Relaxed structures: Zr6Cr3Ir2Pt

In Zr6Cr3Ir2Pt, every Pt atom was replaced by Ni, Cu, Pd or Au. Each began in the structure of Zr6Cr3Ir2Pt, and the atoms and the lattice relaxed within its symmetry.

Zr6Cr3Ir2Pt (Cmmm), spin-polarized, relaxed in PBEsol:
{"group": "Cmmm", "cell": {"a": 4.6, "b": 13.798, "c": 6.417}, "sites": [["Cr", "2b", 0, 0.5, 0], ["Cr", "4i", 0, 0.1664, 0], ["Ir", "4j", 0, 0.1673, 0.5], ["Pt", "2c", 0, 0.5, 0.5], ["Zr", "4k", 0, 0, 0.2427], ["Zr", "8n", 0, 0.3321, 0.2439]]}

Zr6Cr3Ir2Pt (Cmmm), spin-polarized, relaxed in r2SCAN+rVV10:
{"group": "Cmmm", "cell": {"a": 4.642, "b": 13.924, "c": 6.507}, "sites": [["Cr", "2a", 0, 0, 0], ["Cr", "4i", 0, 0.334, 0], ["Ir", "4j", 0, 0.3327, 0.5], ["Pt", "2d", 0, 0, 0.5], ["Zr", "4l", 0, 0.5, 0.2475], ["Zr", "8n", 0, 0.168, 0.2481]]}

Zr6Cr3Ir2Pt (Cmmm), spin-polarized, relaxed in HSE06 (doubtful):
{"group": "Cmmm", "cell": {"a": 4.67, "b": 13.98, "c": 6.599}, "sites": [["Cr", "2a", 0, 0, 0], ["Cr", "4i", 0, 0.3342, 0], ["Ir", "4j", 0, 0.3322, 0.5], ["Pt", "2d", 0, 0, 0.5], ["Zr", "4l", 0, 0.5, 0.2536], ["Zr", "8n", 0, 0.1687, 0.2526]]}

Zr6Cr3NiIr2 (Cmmm), spin-polarized, relaxed in PBEsol:
{"group": "Cmmm", "cell": {"a": 4.557, "b": 13.666, "c": 6.405}, "sites": [["Cr", "2a", 0, 0, 0], ["Cr", "4i", 0, 0.3325, 0], ["Ir", "4j", 0, 0.3333, 0.5], ["Ni", "2d", 0, 0, 0.5], ["Zr", "4l", 0, 0.5, 0.2466], ["Zr", "8n", 0, 0.1654, 0.2452]]}

Zr6Cr3NiIr2 (Cmmm), spin-polarized, relaxed in r2SCAN+rVV10:
{"group": "Cmmm", "cell": {"a": 4.599, "b": 13.791, "c": 6.52}, "sites": [["Cr", "2b", 0, 0.5, 0], ["Cr", "4i", 0, 0.1665, 0], ["Ir", "4j", 0, 0.1666, 0.5], ["Ni", "2c", 0, 0.5, 0.5], ["Zr", "4k", 0, 0, 0.2532], ["Zr", "8n", 0, 0.3345, 0.2504]]}

Zr6Cr3CuIr2 (Cmmm), spin-polarized, relaxed in PBEsol:
{"group": "Cmmm", "cell": {"a": 4.562, "b": 13.691, "c": 6.432}, "sites": [["Cr", "2b", 0, 0.5, 0], ["Cr", "4i", 0, 0.1667, 0], ["Cu", "2c", 0, 0.5, 0.5], ["Ir", "4j", 0, 0.1662, 0.5], ["Zr", "4k", 0, 0, 0.2434], ["Zr", "8n", 0, 0.3332, 0.2434]]}

Zr6Cr3CuIr2 (Cmmm), spin-polarized, relaxed in r2SCAN+rVV10:
{"group": "Cmmm", "cell": {"a": 4.608, "b": 13.8, "c": 6.574}, "sites": [["Cr", "2b", 0, 0.5, 0], ["Cr", "4i", 0, 0.1661, 0], ["Cu", "2c", 0, 0.5, 0.5], ["Ir", "4j", 0, 0.1665, 0.5], ["Zr", "4k", 0, 0, 0.2519], ["Zr", "8n", 0, 0.3335, 0.2497]]}

Zr6Cr3CuIr2 (Cmmm), spin-polarized, relaxed in HSE06 (doubtful):
{"group": "Cmmm", "cell": {"a": 4.605, "b": 13.79, "c": 6.857}, "sites": [["Cr", "2b", 0, 0.5, 0], ["Cr", "4i", 0, 0.1669, 0], ["Cu", "2c", 0, 0.5, 0.5], ["Ir", "4j", 0, 0.1674, 0.5], ["Zr", "4k", 0, 0, 0.2592], ["Zr", "8n", 0, 0.3343, 0.2568]]}

Zr6Cr3Ir2Pd (Cmmm), spin-polarized, relaxed in PBEsol:
{"group": "Cmmm", "cell": {"a": 4.586, "b": 13.748, "c": 6.442}, "sites": [["Cr", "2b", 0, 0.5, 0], ["Cr", "4i", 0, 0.1665, 0], ["Ir", "4j", 0, 0.1664, 0.5], ["Pd", "2c", 0, 0.5, 0.5], ["Zr", "4k", 0, 0, 0.2418], ["Zr", "8n", 0, 0.332, 0.2434]]}

Zr6Cr3Ir2Pd (Cmmm), spin-polarized, relaxed in r2SCAN+rVV10:
{"group": "Cmmm", "cell": {"a": 4.63, "b": 13.877, "c": 6.547}, "sites": [["Cr", "2b", 0, 0.5, 0], ["Cr", "4i", 0, 0.1655, 0], ["Ir", "4j", 0, 0.1662, 0.5], ["Pd", "2c", 0, 0.5, 0.5], ["Zr", "4k", 0, 0, 0.248], ["Zr", "8n", 0, 0.3316, 0.248]]}

Zr6Cr3Ir2Pd (Cmmm), spin-polarized, relaxed in HSE06:
{"group": "Cmmm", "cell": {"a": 4.661, "b": 13.936, "c": 6.625}, "sites": [["Cr", "2a", 0, 0, 0], ["Cr", "4i", 0, 0.334, 0], ["Ir", "4j", 0, 0.333, 0.5], ["Pd", "2d", 0, 0, 0.5], ["Zr", "4l", 0, 0.5, 0.2533], ["Zr", "8n", 0, 0.1685, 0.2525]]}

Zr6Cr3Ir2Au (Cmmm), spin-polarized, relaxed in PBEsol:
{"group": "Cmmm", "cell": {"a": 4.617, "b": 13.823, "c": 6.441}, "sites": [["Au", "2c", 0, 0.5, 0.5], ["Cr", "2b", 0, 0.5, 0], ["Cr", "4i", 0, 0.1663, 0], ["Ir", "4j", 0, 0.1675, 0.5], ["Zr", "4k", 0, 0, 0.2383], ["Zr", "8n", 0, 0.3305, 0.2417]]}

Zr6Cr3Ir2Au (Cmmm), spin-polarized, relaxed in r2SCAN+rVV10:
{"group": "Cmmm", "cell": {"a": 4.668, "b": 13.944, "c": 6.554}, "sites": [["Au", "2c", 0, 0.5, 0.5], ["Cr", "2b", 0, 0.5, 0], ["Cr", "4i", 0, 0.1643, 0], ["Ir", "4j", 0, 0.1672, 0.5], ["Zr", "4k", 0, 0, 0.2456], ["Zr", "8n", 0, 0.3296, 0.2463]]}

Zr6Cr3Ir2Au (Cmmm), spin-polarized, relaxed in HSE06 (doubtful):
{"group": "Cmmm", "cell": {"a": 4.7, "b": 14.063, "c": 6.629}, "sites": [["Au", "2d", 0, 0, 0.5], ["Cr", "2a", 0, 0, 0], ["Cr", "4i", 0, 0.3327, 0], ["Ir", "4j", 0, 0.3307, 0.5], ["Zr", "4l", 0, 0.5, 0.2497], ["Zr", "8n", 0, 0.1698, 0.2527]]}
